Relaxed structures from a DFT study of the reaction OH* → O* + H* (decomposition of an adsorbed fragment; the group's H moves to a surface N atom that is three or more bonds from its site, and its O atom bonds to a surface Ga atom that is two bonds from its site) at two bonded surface atoms (Ga-OH and N-H) on otherwise clean GaN(10-10)

They can include metastable forms and reference structures, such as a clean host or a free molecule. Learned potentials proposed many of the starting structures, and made any amorphous part.

A slab (Ga48H18N48O), relaxed in r2SCAN+rVV10 with the first 48 atoms held:
115
Lattice="12.7076 0 0 0 10.3482 0 0 0 22.5" pbc="T T F"
H 0 4.658 6
H 3.177 4.658 6
H 6.354 4.658 6
H 9.531 4.658 6
H 0 9.832 6
H 3.177 9.832 6
H 6.354 9.832 6
H 9.531 9.832 6
H 0 2.281 6.529
H 3.177 2.281 6.529
H 6.354 2.281 6.529
H 9.531 2.281 6.529
H 0 7.455 6.529
H 3.177 7.455 6.529
H 6.354 7.455 6.529
H 9.531 7.455 6.529
Ga 0 0 7.483
Ga 3.177 0 7.483
Ga 6.354 0 7.483
Ga 9.531 0 7.483
N 0 1.949 7.483
N 3.177 1.949 7.483
N 6.354 1.949 7.483
N 9.531 1.949 7.483
Ga 0 5.174 7.483
Ga 3.177 5.174 7.483
Ga 6.354 5.174 7.483
Ga 9.531 5.174 7.483
N 0 7.123 7.483
N 3.177 7.123 7.483
N 6.354 7.123 7.483
N 9.531 7.123 7.483
Ga 1.589 2.587 8.4
Ga 4.765 2.587 8.4
Ga 7.942 2.587 8.4
Ga 11.119 2.587 8.4
N 1.589 4.536 8.4
N 4.765 4.536 8.4
N 7.942 4.536 8.4
N 11.119 4.536 8.4
Ga 1.589 7.761 8.4
Ga 4.765 7.761 8.4
Ga 7.942 7.761 8.4
Ga 11.119 7.761 8.4
N 1.589 9.71 8.4
N 4.765 9.71 8.4
N 7.942 9.71 8.4
N 11.119 9.71 8.4
N 1.594 1.93 10.22
N 4.765 1.923 10.211
N 7.937 1.93 10.22
N 11.119 1.926 10.224
Ga 1.588 5.128 10.245
Ga 4.765 5.139 10.233
Ga 7.943 5.128 10.245
Ga 11.119 5.13 10.249
N 1.589 7.094 10.222
N 4.765 7.099 10.221
N 7.942 7.094 10.222
N 11.119 7.096 10.222
Ga 1.588 10.314 10.244
Ga 4.765 10.311 10.242
Ga 7.943 10.314 10.244
Ga 11.119 10.309 10.246
Ga 0.005 2.583 11.112
Ga 3.194 2.571 11.131
Ga 6.337 2.571 11.131
Ga 9.526 2.583 11.112
Ga 0 7.761 11.108
Ga 3.175 7.768 11.1
Ga 6.356 7.768 11.101
Ga 9.531 7.761 11.108
N 0.003 4.521 11.168
N 3.191 4.519 11.163
N 6.34 4.519 11.163
N 9.528 4.521 11.168
N 0.001 9.697 11.163
N 3.177 9.697 11.159
N 6.354 9.697 11.159
N 9.53 9.697 11.163
N 0.003 1.907 13.006
N 3.188 1.923 12.977
N 6.343 1.923 12.977
N 9.528 1.907 13.006
Ga 3.142 5.126 13.031
Ga 6.389 5.126 13.031
N 0.002 7.075 12.999
N 3.182 7.072 12.997
N 6.349 7.072 12.997
N 9.529 7.075 12.999
Ga 0.001 5.127 13.095
Ga 9.53 5.127 13.094
Ga 0 10.308 13.089
Ga 3.169 10.33 13.077
Ga 6.361 10.33 13.078
Ga 9.531 10.308 13.089
Ga 1.607 2.711 13.645
Ga 7.923 2.711 13.645
Ga 11.119 2.721 13.642
Ga 1.59 7.901 13.633
Ga 4.765 7.924 13.607
Ga 7.941 7.901 13.633
Ga 11.119 7.896 13.637
Ga 4.765 2.534 13.949
N 1.597 4.511 13.896
N 4.765 4.487 13.874
N 7.934 4.511 13.896
N 11.119 4.513 13.896
N 1.592 9.689 13.885
N 4.765 9.706 13.881
N 7.939 9.689 13.885
N 11.119 9.686 13.888
H 4.765 4.762 14.857
O 4.763 2.09 15.692
H 4.765 1.13 15.783

A slab (Ga48H18N48O), relaxed in r2SCAN+rVV10 with the first 48 atoms held:
115
Lattice="12.7076 0 0 0 10.3482 0 0 0 22.5" pbc="T T F"
H 0 4.658 6
H 3.177 4.658 6
H 6.354 4.658 6
H 9.531 4.658 6
H 0 9.832 6
H 3.177 9.832 6
H 6.354 9.832 6
H 9.531 9.832 6
H 0 2.281 6.529
H 3.177 2.281 6.529
H 6.354 2.281 6.529
H 9.531 2.281 6.529
H 0 7.455 6.529
H 3.177 7.455 6.529
H 6.354 7.455 6.529
H 9.531 7.455 6.529
Ga 0 0 7.483
Ga 3.177 0 7.483
Ga 6.354 0 7.483
Ga 9.531 0 7.483
N 0 1.949 7.483
N 3.177 1.949 7.483
N 6.354 1.949 7.483
N 9.531 1.949 7.483
Ga 0 5.174 7.483
Ga 3.177 5.174 7.483
Ga 6.354 5.174 7.483
Ga 9.531 5.174 7.483
N 0 7.123 7.483
N 3.177 7.123 7.483
N 6.354 7.123 7.483
N 9.531 7.123 7.483
Ga 1.589 2.587 8.4
Ga 4.765 2.587 8.4
Ga 7.942 2.587 8.4
Ga 11.119 2.587 8.4
N 1.589 4.536 8.4
N 4.765 4.536 8.4
N 7.942 4.536 8.4
N 11.119 4.536 8.4
Ga 1.589 7.761 8.4
Ga 4.765 7.761 8.4
Ga 7.942 7.761 8.4
Ga 11.119 7.761 8.4
N 1.589 9.71 8.4
N 4.765 9.71 8.4
N 7.942 9.71 8.4
N 11.119 9.71 8.4
N 1.568 1.922 10.188
N 4.786 1.922 10.188
Ga 1.578 5.137 10.228
Ga 4.776 5.137 10.228
N 1.578 7.093 10.219
N 4.776 7.093 10.219
N 7.94 7.092 10.224
N 11.121 7.092 10.224
Ga 1.586 10.313 10.239
Ga 4.768 10.313 10.239
Ga 7.942 10.321 10.249
Ga 11.12 10.321 10.249
N 7.925 1.939 10.252
N 11.137 1.939 10.252
Ga 7.942 5.121 10.252
Ga 11.12 5.121 10.251
Ga 3.177 2.566 11.045
Ga 9.531 2.584 11.132
N 3.177 4.52 11.135
Ga 3.177 7.758 11.079
Ga 6.359 7.777 11.106
Ga 9.531 7.761 11.11
Ga 12.703 7.777 11.106
N 3.177 9.669 11.122
Ga 0.048 2.561 11.188
Ga 6.306 2.561 11.188
N 0.017 4.51 11.178
N 6.337 4.51 11.178
N 9.531 4.524 11.179
N -0.001 9.711 11.171
N 6.355 9.711 11.171
N 9.531 9.699 11.165
N 3.177 1.879 12.759
N 9.531 1.918 13.032
Ga 3.177 5.124 12.961
Ga 6.393 5.122 13.042
Ga 12.669 5.122 13.042
N 0.001 7.069 12.999
N 3.177 7.058 12.983
N 6.353 7.069 12.999
N 9.531 7.076 13.004
Ga 3.177 10.33 13.02
N 0.095 1.939 13.117
N 6.259 1.939 13.117
Ga 9.531 5.124 13.108
Ga 0.01 10.339 13.109
Ga 6.344 10.338 13.109
Ga 9.531 10.316 13.093
Ga 1.592 7.915 13.601
Ga 4.762 7.915 13.601
Ga 7.941 7.907 13.633
Ga 11.121 7.907 13.633
Ga 7.905 2.706 13.674
Ga 11.157 2.706 13.674
N 1.595 4.494 13.862
N 4.759 4.494 13.862
N 7.936 4.51 13.912
N 11.125 4.51 13.912
N 1.607 9.69 13.86
N 4.747 9.69 13.86
N 7.938 9.695 13.889
N 11.124 9.695 13.889
Ga 1.831 2.524 13.985
Ga 4.523 2.524 13.985
H 1.647 4.791 14.837
H 4.707 4.791 14.837
O 3.177 2.443 15.287
